Relaxed structures: P63/mcm Zr5Al3C(10-11) on P-3m1 Sm2O2Se(01-11)

2 cells of Zr5Al3C(10-11) on 5 of Sm2O2Se(01-11), with [2-1-1-3] along [10-1-1]; the film is strained by +4.4% and −4.1% in the plane and −0.3% along its normal. The learned potential PET-MAD placed the film on the substrate, for up to three pairs of terminations. DFT then relaxed up to 6 Å on each side of the interface, with the rest of the substrate held and the rest of the film rigid, and the same atoms of each slab alone.

The interface (36 Al, 12 C, 60 O, 30 Se, 60 Sm and 60 Zr atoms), relaxed in r2SCAN+rVV10:
258
Lattice="5.8902 7.7195 0 -13.7438 7.7195 0 0 0 43.2" pbc="T T F"
O -3.928 3.087 6.593
O -0.001 3.087 6.593
O -9.818 10.806 6.593
O -5.891 10.806 6.593
O -1.964 10.806 6.593
Se -9.817 7.395 7.013
Se -5.89 7.395 7.013
Se -1.963 7.395 7.013
Se 1.963 7.395 7.013
Se -7.853 15.115 7.013
Sm -1.965 2.127 7.116
Sm -11.782 9.847 7.116
Sm -7.855 9.847 7.116
Sm -3.928 9.847 7.116
Sm -0.002 9.847 7.116
Sm -7.855 5.106 7.471
Sm -3.928 5.106 7.471
Sm -0.001 5.106 7.471
Sm -9.818 12.826 7.471
Sm -5.891 12.826 7.471
O -5.891 4.166 8.167
O -1.964 4.166 8.167
O 1.963 4.166 8.167
O -7.854 11.886 8.167
O -3.927 11.886 8.167
O -1.962 1.567 9.284
O -11.779 9.287 9.284
O -7.852 9.287 9.284
O -3.925 9.287 9.284
O 0.002 9.287 9.284
Sm -0.001 0.562 9.955
Sm -9.817 8.282 9.955
Sm -5.891 8.282 9.955
Sm -1.964 8.282 9.955
Sm 1.963 8.282 9.955
Se -7.855 5.965 10.171
Se -3.928 5.965 10.171
Se -0.001 5.965 10.171
Se 3.925 5.965 10.171
Se -5.891 13.685 10.171
Sm -5.889 3.622 10.312
Sm -1.962 3.622 10.312
Sm 1.965 3.622 10.312
Sm -7.852 11.341 10.312
Sm -3.925 11.341 10.312
O -3.925 2.641 10.987
O 0.002 2.641 10.987
O -9.815 10.36 10.987
O -5.888 10.36 10.987
O -1.962 10.36 10.987
O 0 0.104 12.18
O -9.817 7.823 12.18
O -5.89 7.823 12.18
O -1.963 7.823 12.18
O 1.963 7.823 12.18
Sm -11.78 6.793 12.937
Sm -7.854 6.793 12.937
Sm -3.927 6.793 12.937
Sm 0 6.793 12.937
Sm 3.927 6.793 12.937
Se -5.89 4.494 13.071
Se -1.963 4.494 13.071
Se 1.963 4.494 13.071
Se -7.854 12.214 13.071
Se -3.927 12.214 13.071
Sm 0 2.196 13.206
Sm -9.817 9.915 13.206
Sm -5.89 9.915 13.206
Sm -1.963 9.915 13.206
Sm 1.963 9.915 13.206
O -1.963 1.165 13.963
O -11.78 8.885 13.963
O -7.854 8.885 13.963
O -3.927 8.885 13.963
O 0 8.885 13.963
O -7.854 6.325 15.233
O -3.927 6.325 15.233
O 0 6.325 15.233
O 3.927 6.325 15.233
O -5.89 14.045 15.233
Sm -5.89 5.295 15.99
Sm -1.963 5.295 15.99
Sm 1.963 5.295 15.99
Sm -7.854 13.014 15.99
Sm -3.927 13.014 15.99
Se -3.927 2.996 16.125
Se 0 2.996 16.125
Se -9.817 10.716 16.125
Se -5.89 10.716 16.125
Se -1.963 10.716 16.125
Sm -11.78 8.417 16.259
Sm -7.854 8.417 16.259
Sm -3.927 8.417 16.259
Sm 0 8.417 16.259
Sm 3.927 8.417 16.259
O -9.817 7.387 17.016
O -5.89 7.387 17.016
O -1.963 7.387 17.016
O 1.963 7.387 17.016
O -7.854 15.106 17.016
O -3.935 12.52 18.227
O -5.852 4.807 18.271
O -1.966 4.814 18.29
O 1.963 4.829 18.299
O -7.884 12.546 18.262
Sm -1.96 11.491 18.941
Sm -5.909 11.49 18.958
Sm -3.922 3.792 19.118
Sm -0.01 3.77 19.061
Se -3.918 9.184 19.139
Sm -9.803 11.531 19.085
Sm -9.819 6.939 19.216
Se -7.852 9.229 19.219
Se -0.002 9.204 19.231
Se -11.77 9.256 19.218
Se -1.986 1.506 19.291
Sm -5.868 6.917 19.305
Sm -1.974 6.887 19.317
Sm 1.967 6.909 19.342
Sm -7.871 14.661 19.286
O -7.87 5.897 19.889
O -5.885 13.624 19.898
O -3.923 5.889 20.089
O -0.004 5.867 20.067
O 3.938 5.913 20.085
O -5.859 11.028 21.227
O -2.09 11.03 21.188
O -0.033 3.29 21.417
O -9.665 11.083 21.422
O -3.989 3.327 21.478
Sm -3.965 9.921 21.983
Sm -8.016 5.438 22.095
Se -9.79 7.778 22.078
Sm -0.134 10.126 22.115
Sm -5.779 13.158 22.114
Se -13.658 7.774 22.184
Sm -11.706 10.132 22.166
Sm -7.747 10.084 22.23
Sm -0.002 5.345 22.322
Se -5.972 7.714 22.261
Se -1.91 7.681 22.337
Sm -1.995 2.395 22.39
Se 1.936 7.738 22.435
Sm -9.571 13.181 22.432
Sm -4.117 5.43 22.486
O -6.201 4.513 22.963
O 2.087 4.546 23.084
O -3.951 12.021 23.116
O -7.552 12.229 23.078
O -2.04 4.577 23.163
Zr 0.133 7.574 24.567
Al -12.684 8.235 24.607
Zr -10.032 7.11 24.659
Al -2.559 8.698 24.686
Zr -6.622 5.187 25.001
C -4.532 5.61 25.017
Zr 2.467 5.091 25.112
Zr -3.659 11.36 25.078
Zr -6.978 12.937 25.129
C -9.253 13.336 25.095
Zr -2.281 5.34 25.246
Al -10.654 9.868 25.613
Al -0.615 10.112 25.597
Zr 0.184 2.915 25.812
Al -2.485 2.541 26.065
Al -6.095 10.287 26.145
Zr -4.67 7.417 26.212
Zr 4.797 7.394 26.287
Zr -8.255 8.397 26.325
Al 0.286 5.76 26.745
Zr 1.42 8.38 26.696
Al -9.163 5.739 26.884
Zr -4.614 4.254 27.13
Zr -8.737 11.89 27.14
C -7.335 13.702 27.224
C -3.199 6.008 27.294
Zr -11.681 7.688 27.378
Zr -1.716 7.753 27.416
Al -6.699 6.196 27.863
Zr -1.969 11.202 27.892
Zr 1.784 3.542 27.966
Al 2.94 6.196 28.012
Al -4.139 9.48 28.226
Zr -5.594 12.401 28.267
Al -0.11 1.61 28.379
Zr -1.651 4.638 28.395
Zr -6.888 8.984 28.666
Zr 3.013 9.023 28.675
Al -9.658 9.618 28.773
Al 0.235 9.675 28.953
C -11.585 6.675 29.432
Zr -4.071 6.664 29.355
Zr -8.023 14.311 29.375
C -1.779 6.717 29.477
Zr -9.276 6.79 29.622
Zr 0.515 6.781 29.632
Al -3.721 3.767 30.082
Al -7.648 11.486 30.082
Zr -6.528 4.395 30.189
Zr 3.289 4.395 30.189
Al 0.528 4.027 30.571
Zr -11.729 8.772 30.559
Zr -1.912 8.772 30.559
Al -3.399 11.746 30.571
Zr -1.459 2.076 30.919
Zr -5.386 9.795 30.919
Al -6.547 7.182 31.045
Al 3.27 7.182 31.045
Zr -1.738 5.659 31.535
Zr -5.665 13.378 31.535
C -10.107 7.418 31.664
C -0.29 7.418 31.664
Zr -8.66 9.182 31.795
Zr 1.157 9.182 31.795
Al -3.855 7.671 32.255
Al -7.782 15.391 32.255
Zr -5.007 5.045 32.393
Zr -8.934 12.765 32.393
Zr -8.498 6.045 32.768
Zr 1.319 6.045 32.768
Al -10.934 10.843 32.881
Al -1.117 10.843 32.881
Zr 0.048 2.726 33.175
Al -2.762 3.361 33.219
Zr -3.879 10.445 33.175
Al -6.688 11.081 33.219
Zr -10.926 8.047 33.71
Zr -1.109 8.047 33.71
C -8.594 8.134 33.856
C 1.223 8.134 33.856
Zr -6.295 8.233 33.918
Zr 3.522 8.233 33.918
Zr -3.526 5.921 34.541
Zr -7.453 13.641 34.541
Al -0.699 5.203 34.591
Al -4.626 12.923 34.591
Al -6.309 5.488 34.977
Al 3.508 5.488 34.977
Zr -8.75 10.164 34.951
Zr 1.067 10.164 34.951
Al 0.385 0.985 35.492
Zr 1.54 3.609 35.548
Al -3.542 8.704 35.492
Zr -2.387 11.329 35.548
Zr -8.599 7.194 35.846
Zr 1.218 7.194 35.846
Zr -1.935 2.972 36.032
Zr -5.861 10.691 36.032
C -7.036 8.856 36.152
C 2.781 8.856 36.152
Al -10.824 9.007 36.588
Al -1.007 9.007 36.588
Zr -2.106 6.423 36.806
Zr -6.032 14.142 36.806
Al -4.442 4.644 36.918
Zr -5.599 7.453 36.908
Zr 4.218 7.453 36.908
Al -8.369 12.363 36.918

The strained slab of P63/mcm Zr5Al3C(10-11) alone (36 Al, 12 C and 60 Zr atoms), relaxed in r2SCAN+rVV10:
108
Lattice="5.8902 7.7195 0 -13.7438 7.7195 0 0 0 25.6" pbc="T T F"
Zr -9.888 7.447 6.579
Zr -0.071 7.448 6.578
Al -12.47 8.281 6.658
Al -2.653 8.281 6.658
Zr -7.004 5.201 7.244
Zr 2.813 5.202 7.244
C -4.924 5.465 7.236
C -8.851 13.185 7.236
Zr -2.667 5.424 7.316
Zr -6.595 13.144 7.316
Zr 0.264 2.961 7.73
Zr -3.662 10.681 7.729
Al -10.562 10.009 7.791
Al -0.745 10.009 7.79
Al -2.399 2.641 8.312
Zr -4.852 7.402 8.28
Zr 4.965 7.403 8.28
Al -6.325 10.361 8.313
Zr -8.277 8.267 8.448
Zr 1.539 8.267 8.45
Al -9.523 5.693 8.72
Al 0.293 5.693 8.719
Zr -4.725 4.225 9.223
Zr -8.652 11.945 9.223
C -3.286 6.011 9.352
C -7.213 13.73 9.352
Zr -11.609 7.741 9.487
Zr -1.792 7.741 9.487
Al -6.803 6.222 9.98
Al 3.014 6.222 9.98
Zr 1.816 3.64 10.061
Zr -2.111 11.359 10.061
Al -0.182 1.717 10.355
Al -4.109 9.437 10.355
Zr -1.67 4.657 10.468
Zr -5.597 12.377 10.469
Zr -6.878 8.983 10.769
Zr 2.939 8.983 10.769
Al -9.661 9.639 10.859
Al 0.157 9.639 10.86
Zr -4.096 6.655 11.422
Zr -8.023 14.374 11.422
C -11.599 6.72 11.544
C -1.782 6.72 11.544
Zr -9.295 6.788 11.681
Zr 0.522 6.788 11.681
Al -3.741 3.779 12.161
Al -7.668 11.499 12.161
Zr -6.547 4.408 12.268
Zr 3.27 4.408 12.268
Al 0.508 4.039 12.65
Zr -11.748 8.784 12.638
Zr -1.931 8.784 12.638
Al -3.419 11.759 12.65
Zr -1.478 2.088 12.998
Zr -5.405 9.807 12.998
Al -6.567 7.194 13.124
Al 3.25 7.194 13.124
Zr -1.758 5.671 13.614
Zr -5.685 13.391 13.614
C -10.126 7.43 13.743
C -0.309 7.43 13.743
Zr -8.68 9.194 13.873
Zr 1.137 9.194 13.873
Al -3.875 7.684 14.333
Al -7.801 15.403 14.333
Zr -5.026 5.058 14.471
Zr -8.953 12.777 14.471
Zr -8.517 6.058 14.846
Zr 1.3 6.058 14.846
Al -10.954 10.856 14.959
Al -1.137 10.856 14.959
Zr 0.029 2.738 15.254
Al -2.781 3.374 15.298
Zr -3.898 10.458 15.254
Al -6.708 11.093 15.298
Zr -10.946 8.06 15.789
Zr -1.129 8.06 15.789
C -8.613 8.146 15.935
C 1.204 8.146 15.935
Zr -6.314 8.245 15.997
Zr 3.503 8.245 15.997
Zr -3.546 5.934 16.62
Zr -7.473 13.653 16.62
Al -0.719 5.215 16.67
Al -4.645 12.935 16.67
Zr -8.769 10.177 17.029
Zr 1.048 10.177 17.029
Al -6.329 5.5 17.056
Al 3.488 5.5 17.056
Al 0.365 0.997 17.57
Zr 1.521 3.622 17.627
Al -3.562 8.717 17.57
Zr -2.406 11.341 17.627
Zr -8.618 7.207 17.924
Zr 1.199 7.207 17.924
Zr -1.954 2.984 18.11
Zr -5.881 10.704 18.11
C -7.056 8.868 18.231
C 2.761 8.868 18.231
Al -10.843 9.019 18.667
Al -1.026 9.019 18.667
Zr -2.125 6.435 18.885
Zr -6.052 14.155 18.885
Al -4.462 4.656 18.997
Zr -5.618 7.465 18.987
Zr 4.199 7.465 18.987
Al -8.389 12.376 18.997
